Relaxed structures from a DFT study of Ti(CH2)(CH3)Cp2 adsorbed on Si/Ti-terminated C54-TiSi2(131) (axes a < b < c)

They can include metastable forms and reference structures, such as a clean host or a free molecule. Learned potentials proposed many of the starting structures, and made any amorphous part.

A slab (C12H15Si80Ti41), relaxed in rev-vdW-DF2 with the first 60 atoms held:
148
Lattice="15.1954 0 0 -5.8496 12.1247 0 0 0 27.5" pbc="T T F"
Si 11.738 0.119 6.04
Si 14.413 0.924 6
Ti 1.853 1.734 6.02
Si 4.489 2.544 6.04
Si 7.165 3.349 6
Ti 9.801 4.159 6.02
Si 12.437 4.969 6.04
Si -0.084 5.774 6
Ti 2.553 6.584 6.02
Si 5.189 7.394 6.04
Si 7.864 8.199 6
Ti 10.5 9.009 6.02
Si -2.059 9.819 6.04
Si 0.616 10.623 6
Ti 3.252 11.434 6.02
Si 3.791 0.17 6.575
Ti 6.427 0.98 6.595
Si 9.063 1.79 6.615
Si 11.738 2.595 6.575
Ti -0.821 3.405 6.595
Si 1.815 4.215 6.615
Si 4.49 5.019 6.575
Ti 7.126 5.83 6.595
Si 9.763 6.64 6.615
Si -2.758 7.444 6.575
Ti -0.122 8.255 6.595
Si 2.514 9.065 6.615
Si 5.189 9.869 6.575
Ti 7.826 10.679 6.595
Si -4.734 11.49 6.615
Si 10.264 0.332 8.302
Ti 12.9 1.142 8.322
Si 0.341 1.952 8.342
Si 3.016 2.757 8.302
Ti 5.652 3.567 8.322
Si 8.288 4.377 8.342
Si 10.963 5.181 8.302
Ti -1.596 5.992 8.322
Si 1.04 6.802 8.342
Si 3.715 7.606 8.302
Ti 6.351 8.417 8.322
Si 8.988 9.227 8.342
Si -3.533 10.031 8.302
Ti -0.897 10.842 8.322
Si 1.74 11.652 8.342
Ti 2.279 0.388 8.898
Si 4.915 1.198 8.918
Si 7.59 2.002 8.878
Ti 10.226 2.812 8.898
Si 12.862 3.623 8.918
Si 0.342 4.427 8.878
Ti 2.978 5.237 8.898
Si 5.614 6.048 8.918
Si 8.289 6.852 8.878
Ti 10.925 7.662 8.898
Si -1.634 8.473 8.918
Si 1.041 9.277 8.878
Ti 3.677 10.087 8.898
Si 6.313 10.898 8.918
Si 8.988 11.702 8.878
Si 14.061 2.155 10.608
Si 6.795 4.593 10.624
Si -0.448 7.004 10.627
Si 7.505 9.439 10.624
Si 0.247 11.853 10.617
Ti 8.72 0.56 10.667
Si 11.364 1.369 10.685
Ti 1.478 2.99 10.677
Si 4.121 3.813 10.679
Ti 9.426 5.401 10.671
Si 12.059 6.219 10.688
Ti 2.175 7.836 10.676
Si 4.818 8.645 10.688
Ti 10.13 10.235 10.682
Si -2.42 11.075 10.675
Si 0.789 0.608 11.166
Si 3.46 1.453 11.158
Ti 6.068 2.213 11.172
Si 11.391 3.856 11.208
Ti -1.159 4.633 11.189
Si 4.141 6.303 11.181
Ti 6.772 7.064 11.23
Si -3.092 8.71 11.173
Ti -0.477 9.476 11.185
Si 4.807 11.118 11.18
Si 8.662 3.047 11.265
Si 1.426 5.476 11.272
Si 9.366 7.876 11.295
Si 2.12 10.318 11.291
Ti 7.455 11.909 11.322
Si 7.141 0.738 12.934
Si 9.941 1.577 12.856
Ti 12.564 2.362 12.899
Si 2.764 4.008 12.899
Ti 5.271 4.827 12.89
Si 10.704 6.383 12.924
Ti -1.975 7.222 12.883
Si 3.444 8.864 12.926
Ti 5.999 9.666 12.887
Si -3.762 11.248 12.906
Ti -1.282 12.091 12.875
Si -0.038 3.224 12.989
Si 7.887 5.561 12.962
Si 0.624 8.016 12.966
Si 8.596 10.368 12.988
Si 14.761 0.776 13.267
Ti 2.002 1.646 13.415
Si 7.173 3.177 13.436
Ti 2.649 6.509 13.444
Ti 10.627 8.896 13.447
Si 0.602 10.458 13.446
Si 11.72 0.015 13.538
Si 4.654 2.405 13.514
Si 12.62 4.808 13.472
Si -0.014 5.658 13.51
Si 5.295 7.277 13.522
Si 7.935 8.028 13.527
Si -1.908 9.666 13.523
Ti 9.889 4.03 13.607
Ti 3.298 11.367 13.589
C 12.384 1.197 14.903
H 11.967 2.224 15.045
H 8.221 0.072 15.198
H 13.372 1.103 15.376
H 2.844 10.46 15.495
H 9.242 4.816 15.597
C 3.078 11.523 15.778
H 7.893 10.748 15.92
H 8.232 2.37 15.964
C 9.816 3.939 15.961
H 5.746 9.131 15.979
Ti 11.007 0.054 16.083
C 9.232 2.687 16.253
C 5.924 9.974 16.645
C 7.065 10.819 16.623
C 11.06 4.027 16.687
H 11.745 4.872 16.661
H 2.671 11.615 16.797
C 10.114 1.974 17.122
C 11.229 2.856 17.404
C 6.918 11.785 17.646
C 5.071 10.419 17.686
H 9.715 1.254 17.845
H 13.464 0.466 17.868
H 4.12 9.972 17.964
H 12.072 2.629 18.054
C 5.684 11.541 18.306
H 5.289 12.105 19.148

A slab (C12H15Si80Ti41), relaxed in rev-vdW-DF2 with the first 60 atoms held:
148
Lattice="15.1954 0 0 -5.8496 12.1247 0 0 0 27.5" pbc="T T F"
Si 11.738 0.119 6.04
Si 14.413 0.924 6
Ti 1.853 1.734 6.02
Si 4.489 2.544 6.04
Si 7.165 3.349 6
Ti 9.801 4.159 6.02
Si 12.437 4.969 6.04
Si -0.084 5.774 6
Ti 2.553 6.584 6.02
Si 5.189 7.394 6.04
Si 7.864 8.199 6
Ti 10.5 9.009 6.02
Si -2.059 9.819 6.04
Si 0.616 10.623 6
Ti 3.252 11.434 6.02
Si 3.791 0.17 6.575
Ti 6.427 0.98 6.595
Si 9.063 1.79 6.615
Si 11.738 2.595 6.575
Ti -0.821 3.405 6.595
Si 1.815 4.215 6.615
Si 4.49 5.019 6.575
Ti 7.126 5.83 6.595
Si 9.763 6.64 6.615
Si -2.758 7.444 6.575
Ti -0.122 8.255 6.595
Si 2.514 9.065 6.615
Si 5.189 9.869 6.575
Ti 7.826 10.679 6.595
Si -4.734 11.49 6.615
Si 10.264 0.332 8.302
Ti 12.9 1.142 8.322
Si 0.341 1.952 8.342
Si 3.016 2.757 8.302
Ti 5.652 3.567 8.322
Si 8.288 4.377 8.342
Si 10.963 5.181 8.302
Ti -1.596 5.992 8.322
Si 1.04 6.802 8.342
Si 3.715 7.606 8.302
Ti 6.351 8.417 8.322
Si 8.988 9.227 8.342
Si -3.533 10.031 8.302
Ti -0.897 10.842 8.322
Si 1.74 11.652 8.342
Ti 2.279 0.388 8.898
Si 4.915 1.198 8.918
Si 7.59 2.002 8.878
Ti 10.226 2.812 8.898
Si 12.862 3.623 8.918
Si 0.342 4.427 8.878
Ti 2.978 5.237 8.898
Si 5.614 6.048 8.918
Si 8.289 6.852 8.878
Ti 10.925 7.662 8.898
Si -1.634 8.473 8.918
Si 1.041 9.277 8.878
Ti 3.677 10.087 8.898
Si 6.313 10.898 8.918
Si 8.988 11.702 8.878
Si 14.044 2.156 10.626
Si 6.812 4.575 10.611
Si -0.446 7.011 10.624
Si 7.495 9.423 10.623
Si 0.264 11.855 10.608
Ti 8.733 0.552 10.668
Si 11.367 1.38 10.678
Ti 1.477 2.984 10.675
Si 4.115 3.804 10.681
Ti 9.429 5.402 10.671
Si 12.072 6.229 10.681
Ti 2.174 7.824 10.681
Si 4.819 8.65 10.678
Ti 10.116 10.259 10.682
Si -2.433 11.07 10.685
Si 3.415 1.429 11.202
Ti 6.079 2.197 11.232
Si 11.399 3.873 11.171
Ti -1.172 4.634 11.203
Si 4.147 6.294 11.174
Ti 6.768 7.051 11.212
Si -3.105 8.721 11.176
Ti -0.475 9.488 11.224
Si 4.851 11.143 11.171
Ti 7.465 11.899 11.182
Si 0.73 0.62 11.293
Si 8.665 3.04 11.296
Si 1.415 5.462 11.268
Si 9.367 7.887 11.274
Si 2.122 10.314 11.278
Si 7.238 0.739 12.942
Si 10.014 1.565 12.902
Ti 12.515 2.39 12.882
Si -0.088 3.124 12.937
Si 2.729 3.992 12.94
Ti 5.293 4.821 12.859
Si 10.711 6.419 12.902
Ti -1.97 7.241 12.887
Si 3.466 8.839 12.897
Ti 5.974 9.654 12.883
Si -3.839 11.286 12.911
Ti -1.244 12.082 12.874
Si 7.888 5.587 12.957
Si 0.621 8.006 12.974
Si 8.569 10.444 12.983
Si 14.372 0.751 13.447
Si 4.598 2.461 13.361
Ti 9.912 4.072 13.443
Ti 2.651 6.495 13.44
Ti 10.591 8.928 13.434
Ti 3.369 11.339 13.439
Si 7.275 3.247 13.528
Si 12.593 4.829 13.521
Si -0.018 5.619 13.507
Si 5.321 7.245 13.526
Si 7.932 8.058 13.48
Si -1.972 9.694 13.484
Si 0.73 10.496 13.48
Si 6.023 12.096 13.51
Ti 1.98 1.646 13.708
H 4.309 0.188 14.805
C 4.136 1.306 14.796
H 1.083 2.75 15.16
H 0.842 0.945 15.367
H 4.834 1.633 15.634
H 4.732 4.098 15.657
H -3.287 10.961 15.747
C 1.201 1.881 15.877
H 2.105 4.515 16.049
H 0.377 2.097 16.577
C 4.171 3.85 16.558
C -3.056 11.421 16.707
Ti 3.154 1.66 16.816
C 2.795 4.074 16.766
H -0.82 11.324 16.766
C -1.755 11.615 17.242
H -5.076 11.927 17.52
C -3.996 11.941 17.631
C 4.704 3.224 17.718
H 5.743 2.941 17.868
C 2.463 3.596 18.062
C 3.96 0.147 18.485
H 1.475 3.617 18.515
C 2.571 0.35 18.726
C 3.65 3.102 18.658
H 4.776 0.448 19.136
H 2.134 0.827 19.6
H 3.733 2.692 19.66

A slab (C12H15Si80Ti41), relaxed in rev-vdW-DF2 with the first 60 atoms held:
148
Lattice="15.1954 0 0 -5.8496 12.1247 0 0 0 27.5" pbc="T T F"
Si 11.738 0.119 6.04
Si 14.413 0.924 6
Ti 1.853 1.734 6.02
Si 4.489 2.544 6.04
Si 7.165 3.349 6
Ti 9.801 4.159 6.02
Si 12.437 4.969 6.04
Si -0.084 5.774 6
Ti 2.553 6.584 6.02
Si 5.189 7.394 6.04
Si 7.864 8.199 6
Ti 10.5 9.009 6.02
Si -2.059 9.819 6.04
Si 0.616 10.623 6
Ti 3.252 11.434 6.02
Si 3.791 0.17 6.575
Ti 6.427 0.98 6.595
Si 9.063 1.79 6.615
Si 11.738 2.595 6.575
Ti -0.821 3.405 6.595
Si 1.815 4.215 6.615
Si 4.49 5.019 6.575
Ti 7.126 5.83 6.595
Si 9.763 6.64 6.615
Si -2.758 7.444 6.575
Ti -0.122 8.255 6.595
Si 2.514 9.065 6.615
Si 5.189 9.869 6.575
Ti 7.826 10.679 6.595
Si -4.734 11.49 6.615
Si 10.264 0.332 8.302
Ti 12.9 1.142 8.322
Si 0.341 1.952 8.342
Si 3.016 2.757 8.302
Ti 5.652 3.567 8.322
Si 8.288 4.377 8.342
Si 10.963 5.181 8.302
Ti -1.596 5.992 8.322
Si 1.04 6.802 8.342
Si 3.715 7.606 8.302
Ti 6.351 8.417 8.322
Si 8.988 9.227 8.342
Si -3.533 10.031 8.302
Ti -0.897 10.842 8.322
Si 1.74 11.652 8.342
Ti 2.279 0.388 8.898
Si 4.915 1.198 8.918
Si 7.59 2.002 8.878
Ti 10.226 2.812 8.898
Si 12.862 3.623 8.918
Si 0.342 4.427 8.878
Ti 2.978 5.237 8.898
Si 5.614 6.048 8.918
Si 8.289 6.852 8.878
Ti 10.925 7.662 8.898
Si -1.634 8.473 8.918
Si 1.041 9.277 8.878
Ti 3.677 10.087 8.898
Si 6.313 10.898 8.918
Si 8.988 11.702 8.878
Si 14.049 2.153 10.623
Si 6.805 4.597 10.62
Si -0.454 7.006 10.619
Si 7.501 9.423 10.633
Si 0.254 11.872 10.63
Ti 8.727 0.554 10.685
Si 11.371 1.369 10.68
Ti 1.478 2.975 10.67
Si 4.112 3.79 10.677
Ti 9.431 5.4 10.662
Si 12.068 6.225 10.677
Ti 2.159 7.833 10.69
Si 4.81 8.656 10.687
Ti 10.136 10.251 10.665
Si -2.426 11.08 10.68
Si 4.128 6.276 11.144
Si 3.446 1.44 11.176
Ti 6.073 2.221 11.215
Si 11.401 3.863 11.185
Ti -1.182 4.634 11.215
Si 9.417 7.886 11.211
Si -3.087 8.724 11.194
Ti -0.464 9.492 11.169
Si 2.126 10.323 11.248
Si 4.853 11.126 11.191
Ti 7.476 11.904 11.214
Si 0.728 0.606 11.274
Si 8.667 3.046 11.277
Si 1.401 5.458 11.268
Ti 6.764 7.072 11.286
Si 9.999 1.578 12.911
Ti 12.53 2.369 12.894
Si 2.752 3.983 12.892
Ti 5.281 4.775 12.869
Si 10.689 6.419 12.854
Ti -1.973 7.22 12.88
Ti 6.005 9.599 12.932
Si 8.616 10.41 12.917
Si -3.779 11.252 12.89
Ti -1.277 12.083 12.882
Si 7.167 0.761 12.98
Si -0.076 3.151 12.951
Si 7.94 5.611 12.972
Si 0.568 8.028 12.969
Si 3.362 8.883 12.992
Si 5.079 7.2 13.335
Ti 1.948 1.635 13.436
Ti 2.578 6.487 13.427
Ti 3.333 11.367 13.444
Si 14.512 0.784 13.471
Si 4.615 2.394 13.521
Si 7.25 3.231 13.497
Ti 9.909 4.074 13.452
Si 12.562 4.82 13.528
Si -0.015 5.63 13.479
Si -1.808 9.656 13.5
Si 0.689 10.492 13.468
Si 5.982 12.077 13.474
Si 8.088 8.087 13.636
Ti 10.619 8.915 13.562
C 6.931 8.513 15.07
H 6.467 9.521 15.132
H 11.236 8.035 15.306
H -4.246 9.868 15.284
H 9.853 5.981 15.421
H 6.226 7.747 15.43
H 7.648 11.363 15.683
C 10.729 8.899 15.829
H 7.203 5.873 15.865
C 9.346 6.245 16.351
C 7.952 6.224 16.572
Ti 8.646 8.562 16.617
C 7.955 10.878 16.608
H -3.826 9.019 16.716
H -5.065 11.325 16.675
C 9.262 10.855 17.13
H 6.037 10.016 17.389
C 9.975 6.747 17.52
C 7.107 10.174 17.508
H 11.045 6.868 17.667
C 7.706 6.748 17.863
H 6.729 6.874 18.325
C 9.244 10.113 18.339
C 8.965 7.045 18.458
C 7.898 9.727 18.586
H 10.101 9.9 18.974
H 7.54 9.168 19.445
H 9.127 7.432 19.46
